Monoclinic AgZnGaAs2 from first principles

The formula and the starting structure were drawn at random, so another structure may well be more stable.

VASP relaxed the cell in PBE, with PBE PAW potentials (Zn, Ga_d, As, Ag), a 450 eV cutoff, Gaussian smearing of 0.1 eV. A copy was also relaxed with the machine-learned potential PET-MAD-S 1.6.

Computing times, on virtual CPUs of a shared server
Method | k-points | One run
PBE (VASP) | 9×10×6 | 2.6 min on 1 CPU
r2SCAN (VASP) | 9×10×6 | 7.7 min on 4 CPUs
PET-MAD-S 1.6 | n/a | under 1 s on 1 CPU
One run is the wall time to compute the 5-atom cell from scratch, at fixed geometry with those k-points, plus any analysis of its bands, orbitals and charges, which differs between methods.

A machine-learned potential finds that this structure, once disturbed, distorts and gains at least 59 meV per atom. The density of states is a broadened average over interpolated bands, and can be 20% or more from the value at the Fermi level itself.

The crystal is monoclinic (P2/m). Its primitive cell in JSON:
{"lattice_angstrom": [[4.207, 0.0, -0.2879], [0.0, 3.9016, 0.0], [-0.967, 0.0, 6.2519]], "species": ["Zn", "Ga", "As", "As", "Ag"], "fractional": [[0.0, 0.0, 0.5], [0.5, 0.0, 0.0], [0.092, 0.5, 0.79], [0.908, 0.5, 0.21], [0.5, 0.5, 0.5]]}

Property | PBE | PET-MAD-S 1.6
Formation energy (eV/atom) | 0.112 | 0.140
Volume per atom (Å³) | 20.31 | 19.75
Density of states at E_F (states/eV per atom) | 0.34 | n/a

It has no band gap in PBE.

At 0 K, PET-MAD-S 1.6 finds it unstable, with imaginary vibration at the zone centre (down to 85i cm⁻¹). In PBE it is unstable against its elements.